Relaxed structures from a DFT study of Sn on In's site at the intrinsic stacking fault on (111) in InP (F-43m)

They can include metastable forms, forms that only their symmetry keeps from distorting, and reference structures, such as a clean host or a free molecule. Many lattices were held, and may come from another functional. Learned potentials proposed many of the starting structures, and made any amorphous part.

A periodic cell with the fault and a point defect at one site (95 In, 96 P and 1 Sn atoms, charge +1), relaxed in r2SCAN:
192
Lattice="12.6145 -7.283 0 0 14.566 0 0 0 27.4822" pbc="T T T"
P 6.307 -3.641 2.567
P 10.51 -3.64 2.563
P 0 0.001 2.565
P 4.205 0.001 2.564
P 8.41 0 2.567
P 2.102 3.642 2.564
P 6.309 3.643 2.563
P 10.511 3.642 2.567
P 0 7.284 2.567
P 4.204 7.284 2.567
P 8.409 7.283 2.567
P 2.102 10.923 2.563
In 8.41 -4.855 3.42
In 12.613 -4.854 3.414
In 2.102 -1.215 3.414
In 6.307 -1.213 3.418
In 10.513 -1.214 3.42
In 4.207 2.429 3.414
In 8.409 2.427 3.42
In 2.102 6.07 3.418
In 6.306 6.07 3.42
In 10.512 6.07 3.418
In 0 9.712 3.42
In 4.205 9.712 3.42
P 8.411 -4.856 6
P 12.612 -4.852 5.995
P 6.309 -1.214 5.998
P 10.514 -1.213 6
P 4.21 2.431 5.995
P 8.409 2.427 6
P 2.103 6.071 5.998
P 6.306 6.069 6
P 10.512 6.069 5.998
P 0 9.713 6
P 4.206 9.713 6
P 2.103 13.349 5.995
In 8.411 -2.428 6.848
In 2.104 1.215 6.822
In 8.409 4.856 6.848
In 2.103 8.499 6.848
In 10.514 -6.071 6.85
In 4.207 -2.425 6.85
In 6.307 1.212 6.85
In 10.513 1.215 6.851
In 0.003 4.857 6.85
In 4.203 4.857 6.85
In 6.308 8.498 6.851
In -0.001 12.141 6.85
P 10.514 -6.07 9.435
P 4.206 -2.427 9.435
P 8.41 -2.427 9.427
P 2.104 1.214 9.409
P 6.307 1.213 9.435
P 10.513 1.214 9.432
P 0.002 4.855 9.435
P 4.204 4.855 9.435
P 8.412 4.856 9.427
P 2.103 8.496 9.427
P 6.308 8.497 9.432
P 0 12.14 9.435
In 6.311 -3.642 10.288
In 10.511 -3.64 10.282
In 0.01 0.006 10.263
In 4.197 0.005 10.264
In 8.412 -0.002 10.288
In 2.103 3.631 10.264
In 6.311 3.643 10.281
In 10.511 3.642 10.288
In 0.002 7.286 10.288
In 4.204 7.285 10.288
In 8.409 7.281 10.288
In 2.103 10.922 10.282
P 6.299 -3.633 12.872
P 10.501 -3.636 12.866
P 0.03 0.016 12.884
P 4.176 0.016 12.884
P 8.397 0.002 12.872
P 2.103 3.608 12.884
P 6.319 3.647 12.865
P 10.521 3.651 12.872
P 0.004 7.27 12.872
P 4.201 7.27 12.872
P 8.423 7.285 12.872
P 2.103 10.911 12.866
In 8.401 -2.423 13.745
Sn 2.103 1.213 13.733
In 10.512 1.213 13.735
In 8.419 4.86 13.745
In 2.102 8.485 13.745
In 6.307 8.496 13.735
In 10.501 -6.044 13.753
In 12.586 -2.432 13.754
In 6.319 1.24 13.753
In 4.234 4.851 13.753
In 0.017 12.115 13.753
In 4.188 12.114 13.753
P 10.506 -6.064 16.323
P 8.409 -2.428 16.32
P 12.606 -2.425 16.323
P 2.103 1.213 16.28
P 6.314 1.219 16.323
P 10.512 1.213 16.313
P 4.214 4.857 16.323
P 8.411 4.855 16.32
P 2.102 8.495 16.32
P 6.308 8.496 16.313
P 0.002 12.129 16.323
P 4.203 12.128 16.323
In 10.505 -3.638 17.192
In 4.23 -0.015 17.168
In 8.418 -0.003 17.183
In 12.613 0.007 17.183
In 6.314 3.645 17.193
In 10.507 3.636 17.184
In 2.103 3.67 17.168
In 4.207 7.29 17.183
In 8.403 7.28 17.184
In 12.591 7.268 17.168
In 2.102 10.916 17.193
In 6.313 10.918 17.183
P 0.008 0.004 19.735
P 4.195 0.005 19.735
P 2.102 3.63 19.735
P 10.508 -3.64 19.758
P 8.408 0.002 19.751
P 12.613 -0.003 19.751
P 6.31 3.643 19.758
P 10.515 3.641 19.751
P 4.206 7.28 19.751
P 8.411 7.285 19.751
P 2.102 10.92 19.758
P 6.304 10.924 19.751
In 12.612 -4.854 20.61
In 6.303 -1.212 20.603
In 10.509 -1.212 20.616
In 4.207 2.429 20.61
In 8.413 2.428 20.617
In 2.102 6.064 20.603
In 6.31 6.071 20.616
In 10.516 6.071 20.604
In -0.001 9.706 20.616
In 4.206 9.706 20.616
In 8.406 9.711 20.616
In 2.102 13.348 20.61
P 8.408 -4.855 23.186
P 2.101 -1.213 23.18
P 6.302 -1.212 23.176
P 10.51 -1.213 23.186
P 0 2.426 23.18
P 4.204 2.427 23.18
P 8.41 2.428 23.186
P 2.102 6.064 23.176
P 6.308 6.07 23.186
P 10.515 6.071 23.176
P -0.001 9.709 23.186
P 4.204 9.709 23.186
In 10.511 -6.069 24.041
In 4.203 -2.428 24.041
In 8.405 -2.425 24.04
In 2.102 1.214 24.041
In 6.307 1.214 24.041
In 10.511 1.214 24.046
In -0.001 4.854 24.041
In 4.204 4.855 24.041
In 8.413 4.858 24.04
In 2.102 8.492 24.04
In 6.307 8.496 24.046
In 0 12.138 24.041
P 10.512 -6.069 26.614
P 4.204 -2.427 26.614
P 8.407 -2.426 26.613
P 2.102 1.214 26.614
P 6.306 1.214 26.614
P 10.511 1.214 26.619
P -0.001 4.855 26.614
P 4.204 4.855 26.614
P 8.411 4.857 26.614
P 2.102 8.494 26.614
P 6.307 8.497 26.619
P -0.001 12.139 26.614
In 6.306 -3.641 27.472
In 10.51 -3.64 27.468
In 0 0 27.47
In 4.204 0 27.47
In 8.409 0 27.472
In 2.102 3.642 27.47
In 6.308 3.643 27.468
In 10.512 3.642 27.472
In 0 7.283 27.472
In 4.204 7.283 27.472
In 8.41 7.283 27.472
In 2.102 10.923 27.468

A periodic cell with the fault and a point defect at one site (95 In, 96 P and 1 Sn atoms, charge +1), relaxed in r2SCAN:
192
Lattice="12.6145 -7.283 0 0 14.566 0 0 0 27.4822" pbc="T T T"
P 6.314 -3.645 2.569
P 10.512 -3.64 2.565
P 0.001 -0.001 2.563
P 4.208 -0.001 2.565
P 8.41 -0.001 2.561
P 2.104 3.643 2.565
P 6.302 3.638 2.569
P 10.511 3.639 2.565
P 0.001 7.289 2.568
P 4.205 7.282 2.561
P 8.408 7.282 2.565
P 2.104 10.922 2.565
In 8.416 -4.859 3.423
In 2.105 -1.215 3.406
In 6.311 -1.216 3.414
In 10.513 -1.211 3.414
In 0.001 2.429 3.406
In 4.2 2.424 3.423
In 8.407 2.426 3.414
In 2.103 6.072 3.414
In 6.305 6.067 3.414
In 10.511 6.068 3.406
In 0.001 9.716 3.423
In 4.209 9.709 3.414
P 8.418 -4.86 6.011
P 2.111 -1.219 5.992
P 6.313 -1.218 5.995
P 10.512 -1.208 5.995
P 0 2.437 5.992
P 4.198 2.423 6.011
P 8.404 2.423 5.995
P 2.103 6.075 5.995
P 6.302 6.066 5.995
P 10.504 6.063 5.992
P 0 9.719 6.011
P 4.211 9.707 5.995
In 10.527 -6.078 6.828
In 4.216 -2.434 6.843
In 2.088 1.205 6.828
In 8.399 4.848 6.843
In 0 4.868 6.843
In 0 12.155 6.828
In 8.417 -2.427 6.851
In 6.306 1.207 6.851
In 10.508 1.218 6.851
In 4.199 4.856 6.851
In 2.107 8.502 6.851
In 6.31 8.49 6.851
P 10.539 -6.086 9.442
P 4.215 -2.434 9.421
P 8.419 -2.436 9.429
P 2.075 1.198 9.443
P 6.295 1.209 9.429
P 10.514 1.226 9.429
P 4.195 4.847 9.429
P 8.399 4.849 9.421
P 0 4.867 9.421
P 2.1 8.509 9.429
P 6.319 8.492 9.429
P 0 12.17 9.442
In 6.317 -3.647 10.301
In 10.529 -3.618 10.312
Sn 0 0 10.294
In 4.217 -0.026 10.312
In 8.409 0 10.297
In 6.297 3.636 10.301
In 10.483 3.644 10.312
In 2.086 3.665 10.312
In 0 7.294 10.301
In 4.205 7.283 10.297
In 8.398 7.256 10.312
In 2.131 10.927 10.312
P 0 0 12.841
P 6.308 -3.642 12.876
P 10.514 -3.633 12.881
P 4.212 -0.006 12.881
P 8.409 0 12.874
P 6.306 3.641 12.876
P 10.503 3.638 12.881
P 2.101 3.651 12.881
P 0 7.284 12.876
P 4.204 7.283 12.874
P 8.402 7.277 12.881
P 2.111 10.921 12.881
In 10.487 -6.055 13.731
In 8.403 -2.423 13.747
In 2.127 1.228 13.732
In 6.314 1.217 13.747
In 10.511 1.206 13.747
In 4.211 4.86 13.747
In 2.103 8.489 13.747
In 6.3 8.5 13.747
In -0.001 12.11 13.731
In 4.211 -2.432 13.754
In 0 4.863 13.754
In 8.402 4.851 13.754
P 10.518 -6.072 16.304
P 4.207 -2.428 16.324
P 8.41 -2.428 16.32
P 2.096 1.211 16.304
P 6.307 1.214 16.32
P 10.512 1.214 16.32
P 0 4.858 16.324
P 4.205 4.856 16.32
P 8.408 4.854 16.324
P 2.103 8.498 16.32
P 6.308 8.497 16.32
P 0 12.146 16.304
In 6.31 -3.643 17.183
In 10.513 -3.643 17.175
In 0 0 17.182
In 4.204 0.001 17.175
In 8.41 0 17.182
In 2.102 3.64 17.175
In 6.305 3.64 17.183
In 10.514 3.643 17.175
In 0 7.286 17.183
In 4.205 7.283 17.182
In 8.411 7.284 17.175
In 2.101 10.926 17.175
P 10.512 -3.644 19.746
P 4.203 0.002 19.746
P 2.103 3.639 19.746
P 10.515 3.643 19.746
P 8.412 7.285 19.746
P 2.1 10.926 19.746
P 6.307 -3.641 19.753
P 0 0 19.75
P 8.41 0 19.751
P 6.308 3.642 19.753
P 0 7.283 19.753
P 4.205 7.283 19.751
In 8.41 -4.855 20.61
In 2.104 -1.214 20.609
In 6.306 -1.212 20.608
In 10.512 -1.216 20.608
In 0.001 2.429 20.609
In 4.206 2.428 20.61
In 8.412 2.429 20.608
In 2.103 6.067 20.608
In 6.31 6.071 20.608
In 10.512 6.069 20.609
In 0.001 9.711 20.609
In 4.203 9.712 20.608
P 8.41 -4.855 23.182
P 2.103 -1.214 23.182
P 6.307 -1.213 23.181
P 10.513 -1.215 23.182
P 0.001 2.428 23.183
P 4.206 2.428 23.182
P 8.411 2.429 23.182
P 2.103 6.068 23.182
P 6.309 6.07 23.182
P 10.513 6.069 23.182
P 0.001 9.711 23.182
P 4.205 9.712 23.182
In 10.513 -6.069 24.038
In 4.206 -2.427 24.04
In 8.41 -2.427 24.037
In 2.104 1.214 24.038
In 6.309 1.214 24.037
In 10.513 1.213 24.037
In 0.001 4.855 24.04
In 4.206 4.856 24.037
In 8.411 4.855 24.04
In 2.103 8.496 24.037
In 6.308 8.497 24.037
In 0.001 12.138 24.038
P 10.512 -6.069 26.615
P 4.207 -2.429 26.617
P 8.41 -2.428 26.613
P 2.104 1.214 26.615
P 6.308 1.214 26.613
P 10.513 1.213 26.613
P 0.001 4.857 26.618
P 4.206 4.855 26.613
P 8.409 4.854 26.618
P 2.103 8.496 26.613
P 6.308 8.497 26.613
P 0.001 12.137 26.615
In 6.311 -3.643 27.47
In 10.512 -3.641 27.467
In 0.001 0 27.464
In 4.207 0 27.467
In 8.411 0 27.465
In 2.104 3.642 27.467
In 6.306 3.64 27.47
In 10.513 3.64 27.467
In 0.001 7.285 27.47
In 4.206 7.283 27.465
In 8.41 7.283 27.467
In 2.103 10.923 27.467

A periodic cell with the fault and a point defect at one site (95 In, 96 P and 1 Sn atoms, charge +1), relaxed in r2SCAN:
192
Lattice="12.6145 -7.283 0 0 14.566 0 0 0 27.4822" pbc="T T T"
P 6.305 -3.64 2.565
P 10.512 -3.641 2.565
P 0 0 2.566
P 4.205 0 2.565
P 8.41 0 2.57
P 2.102 3.641 2.565
P 6.31 3.643 2.565
P 10.512 3.642 2.565
P 0 7.28 2.565
P 4.205 7.283 2.57
P 8.41 7.283 2.565
P 2.102 10.925 2.565
In 8.408 -4.854 3.419
In 2.103 -1.214 3.422
In 6.307 -1.214 3.424
In 10.513 -1.214 3.424
In 0 2.428 3.422
In 4.207 2.429 3.42
In 8.41 2.429 3.424
In 2.102 6.069 3.424
In 6.308 6.069 3.424
In 10.512 6.069 3.422
In 0 9.709 3.42
In 4.204 9.711 3.424
P 8.407 -4.854 5.997
P 2.103 -1.215 5.998
P 6.307 -1.215 6.001
P 10.513 -1.214 6.001
P 0 2.428 5.998
P 4.207 2.429 5.997
P 8.409 2.428 6.001
P 2.102 6.069 6.001
P 6.308 6.068 6.001
P 10.512 6.069 5.998
P 0 9.708 5.997
P 4.205 9.711 6.001
In 10.51 -6.068 6.847
In 2.105 1.215 6.846
In 0 12.136 6.847
In 4.205 -2.428 6.854
In 8.41 -2.428 6.853
In 6.307 1.213 6.853
In 10.512 1.214 6.853
In 0 4.855 6.855
In 4.204 4.855 6.853
In 8.41 4.855 6.854
In 2.103 8.497 6.853
In 6.308 8.496 6.853
P 10.508 -6.068 9.427
P 4.205 -2.428 9.434
P 8.411 -2.429 9.432
P 2.106 1.215 9.426
P 6.307 1.212 9.432
P 10.511 1.214 9.433
P 0 4.854 9.434
P 4.203 4.854 9.432
P 8.41 4.855 9.434
P 2.103 8.497 9.432
P 6.308 8.495 9.432
P 0 12.133 9.427
In 6.309 -3.643 10.285
In 10.513 -3.643 10.288
In 0 -0.001 10.259
In 4.204 -0.001 10.288
In 8.41 -0.001 10.288
In 2.102 3.64 10.288
In 6.306 3.64 10.285
In 10.513 3.641 10.288
In 0 7.284 10.285
In 4.205 7.282 10.288
In 8.41 7.282 10.288
In 2.102 10.924 10.288
P 6.308 -3.643 12.871
P 10.512 -3.644 12.879
P 0 -0.001 12.852
P 4.204 0 12.879
P 8.41 -0.001 12.875
P 2.103 3.639 12.879
P 6.307 3.64 12.871
P 10.514 3.641 12.879
P 0 7.282 12.871
P 4.205 7.282 12.875
P 8.411 7.283 12.879
P 2.101 10.924 12.879
In 10.522 -6.076 13.706
In 4.207 -2.43 13.724
In 8.407 -2.428 13.729
In 2.093 1.207 13.705
In 6.309 1.215 13.729
In 10.513 1.21 13.729
In 0 4.857 13.724
In 4.208 4.854 13.729
In 8.408 4.853 13.724
In 2.101 8.493 13.729
In 6.306 8.498 13.729
In 0 12.148 13.706
P 10.542 -6.086 16.327
P 4.216 -2.434 16.309
P 8.419 -2.437 16.313
P 2.075 1.196 16.326
P 6.296 1.211 16.313
P 10.517 1.226 16.313
P 4.197 4.846 16.313
P 8.4 4.849 16.309
P 0.001 4.867 16.309
P 2.1 8.508 16.313
P 6.32 8.493 16.313
P 0.001 12.171 16.326
In 6.318 -3.647 17.181
In 10.528 -3.619 17.19
Sn 0.002 0 17.174
In 4.218 -0.025 17.19
In 8.411 0 17.173
In 6.298 3.635 17.181
In 10.486 3.644 17.19
In 2.088 3.664 17.19
In 0.001 7.294 17.182
In 4.206 7.282 17.173
In 8.399 7.258 17.19
In 2.131 10.926 17.19
P 0.001 0 19.713
P 8.41 0 19.744
P 4.206 7.283 19.744
P 6.306 -3.64 19.751
P 10.505 -3.638 19.754
P 4.212 0.006 19.754
P 2.111 3.644 19.753
P 6.31 3.643 19.751
P 10.514 3.633 19.754
P 0.001 7.281 19.751
P 8.404 7.289 19.754
P 2.102 10.916 19.754
In 8.403 -4.851 20.621
In 2.129 -1.228 20.603
In 6.316 -1.216 20.617
In 10.511 -1.206 20.617
In 4.214 2.432 20.621
In 8.405 2.422 20.617
In 0.001 2.457 20.603
In 2.105 6.076 20.617
In 6.301 6.067 20.617
In 10.487 6.054 20.603
In 0.001 9.702 20.621
In 4.211 9.705 20.617
P 8.408 -4.853 23.188
P 2.094 -1.208 23.17
P 6.307 -1.211 23.185
P 10.512 -1.215 23.185
P 0.001 2.417 23.17
P 4.208 2.43 23.188
P 8.413 2.428 23.185
P 2.104 6.068 23.185
P 6.309 6.072 23.185
P 10.522 6.075 23.17
P 0.001 9.708 23.188
P 4.203 9.711 23.185
In 10.509 -6.067 24.044
In 4.201 -2.425 24.037
In 8.409 -2.425 24.049
In 2.107 1.216 24.044
In 6.311 1.215 24.049
In 10.512 1.212 24.049
In 0.001 4.851 24.037
In 4.207 4.858 24.049
In 8.415 4.858 24.037
In 2.104 8.495 24.049
In 6.305 8.498 24.049
In 0.001 12.135 24.044
P 10.513 -6.069 26.614
P 4.201 -2.425 26.609
P 8.409 -2.426 26.619
P 2.102 1.214 26.614
P 6.309 1.215 26.619
P 10.512 1.213 26.619
P 0 4.851 26.61
P 4.206 4.856 26.619
P 8.414 4.858 26.609
P 2.103 8.496 26.619
P 6.307 8.498 26.619
P 0 12.14 26.614
In 6.304 -3.639 27.473
In 10.512 -3.641 27.474
In 0 0.001 27.475
In 4.205 0.001 27.474
In 8.41 0.001 27.479
In 2.103 3.642 27.474
In 6.311 3.644 27.473
In 10.513 3.642 27.474
In 0 7.279 27.473
In 4.205 7.284 27.479
In 8.41 7.284 27.474
In 2.102 10.925 27.474

A periodic cell with the fault and a point defect at one site (95 In, 96 P and 1 Sn atoms, charge +1), relaxed in r2SCAN:
192
Lattice="12.6145 -7.283 0 0 14.566 0 0 0 27.4822" pbc="T T T"
In 10.505 -3.637 0.006
In 8.417 -0.002 0.002
In 12.613 0.008 0.002
In 6.316 3.646 0.006
In 10.507 3.636 0.002
In 4.207 7.291 0.002
In 8.402 7.281 0.002
In 2.103 10.916 0.006
In 6.314 10.919 0.002
P 6.306 -3.641 2.57
P 10.51 -3.639 2.572
P 0.01 0.006 2.554
P 4.197 0.006 2.555
P 8.409 0.002 2.57
P 2.103 3.632 2.555
P 6.311 3.644 2.572
P 10.515 3.642 2.569
P -0.001 7.282 2.57
P 4.207 7.281 2.57
P 8.412 7.285 2.569
P 2.103 10.922 2.572
In 8.408 -4.854 3.434
In 12.612 -4.853 3.428
In 6.304 -1.211 3.423
In 10.51 -1.212 3.433
In 4.209 2.43 3.428
In 8.413 2.429 3.433
In 2.103 6.065 3.422
In 6.31 6.072 3.433
In 10.517 6.072 3.422
In 0 9.708 3.433
In 4.206 9.708 3.434
In 2.103 13.349 3.428
P 8.41 -4.854 6.003
P 2.103 -1.212 5.998
P 6.304 -1.211 5.995
P 10.512 -1.213 6.003
P 0.002 2.428 5.998
P 4.205 2.428 5.998
P 8.412 2.429 6.003
P 2.103 6.065 5.995
P 6.309 6.07 6.003
P 10.517 6.072 5.994
P 0.001 9.71 6.003
P 4.206 9.71 6.003
In 10.513 -6.068 6.859
In 4.206 -2.427 6.859
In 8.407 -2.425 6.858
In 2.103 1.214 6.859
In 6.308 1.215 6.859
In 10.513 1.214 6.864
In 0.001 4.856 6.859
In 4.206 4.856 6.859
In 8.414 4.858 6.857
In 2.103 8.493 6.858
In 6.308 8.498 6.864
In 0.002 12.139 6.859
P 10.513 -6.069 9.432
P 4.206 -2.427 9.432
P 8.409 -2.427 9.431
P 2.103 1.214 9.432
P 6.308 1.214 9.432
P 10.513 1.214 9.436
P 0.001 4.855 9.432
P 4.205 4.855 9.432
P 8.412 4.856 9.431
P 2.103 8.495 9.431
P 6.308 8.497 9.436
P 0.001 12.139 9.432
In 6.308 -3.64 10.294
In 10.512 -3.641 10.29
In 0.001 0 10.293
In 4.206 0 10.292
In 8.41 0 10.293
In 2.103 3.642 10.292
In 6.309 3.642 10.29
In 10.513 3.643 10.294
In 0.002 7.283 10.294
In 4.205 7.283 10.294
In 8.411 7.283 10.294
In 2.103 10.924 10.29
P 6.309 -3.641 12.876
P 10.513 -3.642 12.873
P 0 -0.001 12.875
P 4.206 -0.001 12.875
P 8.41 -0.002 12.876
P 2.103 3.642 12.875
P 6.307 3.641 12.872
P 10.511 3.642 12.876
P 0.002 7.283 12.876
P 4.204 7.283 12.876
P 8.41 7.281 12.876
P 2.103 10.924 12.873
In 10.512 -6.069 13.73
In 4.204 -2.429 13.73
In 8.412 -2.429 13.733
In 2.102 1.213 13.728
In 6.308 1.214 13.73
In 10.512 1.213 13.728
In -0.001 4.855 13.73
In 4.206 4.855 13.73
In 8.407 4.853 13.733
In 2.103 8.499 13.733
In 6.307 8.496 13.728
In 0 12.137 13.73
P 8.416 -2.432 16.319
P 2.103 1.213 16.313
P 6.31 1.213 16.315
P 10.512 1.213 16.312
P -0.001 4.857 16.315
P 4.206 4.857 16.315
P 8.404 4.851 16.319
P 2.103 8.503 16.319
P 6.307 8.496 16.312
P 10.51 8.496 16.316
P -0.001 12.136 16.316
P 4.206 12.136 16.315
In 6.311 -3.644 17.163
In 10.518 -3.645 17.172
In 4.207 -0.002 17.154
In 8.413 -0.003 17.163
In 2.103 3.643 17.154
In 6.302 3.638 17.173
In 10.509 3.639 17.163
In 0.001 7.286 17.163
In 4.205 7.286 17.163
In 8.407 7.28 17.163
In 2.103 10.93 17.172
In -0.001 14.565 17.155
P 6.313 -3.645 19.743
P 4.214 -0.006 19.739
P 8.415 -0.004 19.743
P 10.507 3.637 19.743
P 2.102 3.651 19.739
P 0 7.289 19.743
P 4.205 7.289 19.743
P 8.404 7.279 19.743
P 12.606 7.277 19.74
P 10.52 -3.647 19.759
P 6.3 3.636 19.76
P 2.102 10.933 19.759
In 2.103 -1.197 20.576
In 6.318 -1.221 20.593
In 10.519 -1.213 20.599
In 0.016 2.418 20.576
In 4.189 2.418 20.576
In 8.408 2.421 20.599
In 12.61 2.432 20.599
In 2.103 6.081 20.593
In 6.301 6.07 20.599
In 10.501 6.062 20.593
In 4.209 9.715 20.599
In 8.412 9.704 20.599
P 8.421 -4.86 23.178
P 2.103 -1.183 23.191
P 6.318 -1.22 23.172
P 10.521 -1.222 23.178
P 0.027 2.412 23.191
P 4.178 2.412 23.191
P 8.398 2.423 23.178
P 2.102 6.081 23.172
P 6.298 6.061 23.178
P 10.502 6.063 23.172
P 0.002 9.722 23.178
P 4.203 9.722 23.178
In 8.42 -2.433 24.046
Sn 2.103 1.214 24.04
In 10.512 1.214 24.041
In 8.4 4.849 24.046
In 2.103 8.508 24.046
In 6.307 8.496 24.042
In 4.232 -2.426 24.057
In 6.319 1.189 24.057
In 0.016 4.878 24.057
In 4.189 4.878 24.057
In 12.587 4.857 24.057
In 10.5 8.472 24.057
P 10.506 -6.064 26.62
P 8.408 -2.427 26.616
P 12.607 -2.424 26.621
P 2.103 1.214 26.58
P 6.314 1.219 26.62
P 10.512 1.214 26.613
P 4.213 4.859 26.621
P 8.412 4.857 26.616
P 2.103 8.495 26.616
P 6.307 8.497 26.613
P 0.001 12.13 26.62
P 4.204 12.13 26.621
In 4.231 -0.015 27.47
In 2.103 3.672 27.47
In 12.589 7.268 27.469

A periodic cell with the fault and a point defect at one site (95 In, 96 P and 1 Sn atoms, charge +1), relaxed in r2SCAN:
192
Lattice="12.6145 -7.283 0 0 14.566 0 0 0 27.4822" pbc="T T T"
In 10.528 -3.618 0.009
In 4.217 -0.025 0.008
In 6.296 3.635 -0.002
In 10.483 3.645 0.009
In 2.086 3.666 0.009
In 0 7.296 -0.003
In 8.398 7.258 0.009
In 2.13 10.927 0.009
P -0.001 0.001 2.535
P 6.305 -3.64 2.567
P 10.504 -3.637 2.572
P 4.212 0.005 2.572
P 8.409 0.001 2.564
P 2.11 3.646 2.572
P 6.309 3.643 2.568
P 10.512 3.634 2.573
P 0 7.281 2.568
P 4.204 7.284 2.564
P 8.402 7.289 2.572
P 2.102 10.917 2.572
In 8.402 -4.85 3.439
In 2.128 -1.228 3.422
In 6.315 -1.216 3.435
In 10.51 -1.205 3.435
In 4.213 2.433 3.438
In 8.404 2.423 3.436
In -0.001 2.459 3.423
In 2.104 6.078 3.436
In 6.299 6.068 3.435
In 10.485 6.055 3.423
In 0 9.703 3.438
In 4.211 9.706 3.435
P 8.407 -4.853 6.006
P 2.093 -1.208 5.99
P 6.306 -1.211 6.003
P 10.511 -1.215 6.003
P 0 2.418 5.99
P 4.207 2.43 6.005
P 8.412 2.428 6.004
P 2.103 6.068 6.004
P 6.308 6.072 6.003
P 10.521 6.075 5.99
P 0 9.708 6.005
P 4.202 9.711 6.003
In 10.508 -6.066 6.863
In 4.201 -2.425 6.856
In 8.407 -2.425 6.867
In 2.106 1.217 6.863
In 6.309 1.216 6.867
In 10.512 1.212 6.867
In 0 4.852 6.856
In 4.207 4.858 6.867
In 8.413 4.858 6.856
In 2.102 8.495 6.867
In 6.305 8.499 6.867
In 0 12.135 6.863
P 10.513 -6.069 9.432
P 4.201 -2.425 9.427
P 8.409 -2.427 9.436
P 2.102 1.214 9.432
P 6.308 1.215 9.436
P 10.512 1.214 9.436
P 0 4.851 9.427
P 4.206 4.856 9.436
P 8.414 4.858 9.427
P 2.102 8.496 9.436
P 6.307 8.498 9.436
P 0 12.14 9.432
In 6.304 -3.639 10.294
In 10.512 -3.641 10.296
In 0 0.001 10.297
In 4.205 0.001 10.296
In 8.41 0.001 10.298
In 2.103 3.642 10.296
In 6.311 3.644 10.294
In 10.513 3.642 10.296
In 0 7.279 10.294
In 4.205 7.283 10.298
In 8.41 7.284 10.296
In 2.102 10.925 10.296
P 6.305 -3.64 12.873
P 10.512 -3.641 12.875
P 0 0 12.876
P 4.205 0 12.875
P 8.41 0.001 12.876
P 2.102 3.642 12.875
P 6.309 3.643 12.873
P 10.512 3.643 12.875
P 0 7.281 12.873
P 4.205 7.283 12.876
P 8.41 7.283 12.875
P 2.103 10.925 12.875
In 10.512 -6.069 13.734
In 4.204 -2.427 13.737
In 8.409 -2.428 13.733
In 2.102 1.214 13.734
In 6.307 1.215 13.733
In 10.513 1.214 13.733
In 0 4.856 13.737
In 4.205 4.855 13.733
In 8.41 4.856 13.737
In 2.101 8.497 13.733
In 6.307 8.498 13.733
In 0 12.138 13.734
P 10.512 -6.069 16.316
P 4.207 -2.428 16.319
P 8.41 -2.428 16.314
P 2.103 1.214 16.317
P 6.307 1.215 16.315
P 10.513 1.214 16.315
P 0 4.857 16.319
P 4.205 4.855 16.315
P 8.408 4.855 16.319
P 2.102 8.497 16.315
P 6.308 8.498 16.314
P 0 12.138 16.316
In 6.31 -3.642 17.171
In 10.512 -3.641 17.167
In 0 0.001 17.165
In 4.206 0.001 17.167
In 8.41 0.001 17.164
In 2.104 3.643 17.167
In 6.305 3.641 17.171
In 10.512 3.641 17.167
In 0 7.286 17.171
In 4.205 7.283 17.164
In 8.409 7.284 17.167
In 2.103 10.924 17.167
P 10.511 -3.639 19.747
P 0 0 19.745
P 4.208 0.001 19.747
P 8.41 0.001 19.742
P 2.104 3.644 19.747
P 10.511 3.64 19.747
P 4.205 7.283 19.742
P 8.407 7.283 19.747
P 2.104 10.923 19.747
P 6.313 -3.644 19.751
P 6.302 3.639 19.751
P 0 7.29 19.751
In 8.416 -4.858 20.605
In 2.105 -1.214 20.587
In 6.311 -1.215 20.596
In 10.512 -1.21 20.596
In 0 2.431 20.587
In 4.2 2.425 20.606
In 8.407 2.427 20.596
In 2.102 6.073 20.596
In 6.304 6.068 20.596
In 10.51 6.068 20.588
In 0 9.717 20.606
In 4.208 9.709 20.596
P 8.418 -4.859 23.193
P 2.111 -1.218 23.173
P 6.313 -1.216 23.177
P 10.512 -1.207 23.177
P 0 2.438 23.173
P 4.196 2.424 23.193
P 8.404 2.425 23.177
P 2.103 6.076 23.177
P 6.302 6.067 23.177
P 10.504 6.065 23.173
P 0 9.721 23.193
P 4.21 9.708 23.177
In 10.527 -6.077 24.01
In 4.216 -2.433 24.027
In 8.416 -2.426 24.033
In 2.087 1.205 24.011
In 6.305 1.208 24.034
In 10.508 1.219 24.034
In 8.399 4.85 24.027
In 0 4.868 24.027
In 4.198 4.857 24.034
In 2.107 8.503 24.033
In 6.309 8.491 24.034
In 0 12.157 24.011
P 10.539 -6.084 26.626
P 4.215 -2.433 26.606
P 8.419 -2.435 26.612
P 2.073 1.198 26.627
P 6.296 1.209 26.612
P 10.514 1.227 26.612
P 4.195 4.848 26.612
P 8.398 4.849 26.606
P 0 4.869 26.606
P 2.101 8.509 26.612
P 6.319 8.493 26.612
P 0 12.171 26.626
In 6.318 -3.647 27.479
Sn -0.001 0.001 27.476
In 8.41 0.001 27.475
In 4.205 7.283 27.475
